Relaxed structures from a DFT study of the gas-phase protolysis SiH3N(CH3)2 + N2H4 → SiH2(N(CH3)2)(NHNH2) + H2

They can include metastable forms and fragments. Learned potentials proposed many of the starting structures.

A free molecule (2 C, 11 H, 3 N and 1 Si atoms, singlet), relaxed in ωB97X-D3(BJ):
17
pbc="F F F"
C -0.9 -0.964 -1.088
H -0.296 -1.793 -1.502
H -1.43 -1.347 -0.202
H -1.656 -0.689 -1.848
N -0.058 0.158 -0.719
C 0.717 0.699 -1.816
H 0.077 1.079 -2.636
H 1.346 1.53 -1.466
H 1.383 -0.073 -2.246
Si -0.329 0.999 0.753
H 0.748 2.026 0.788
H -1.666 1.648 0.89
N -0.279 -0.081 2.082
H -1.06 -0.261 2.689
N 0.787 -0.988 2.306
H 0.999 -1.474 1.439
H 1.618 -0.47 2.576
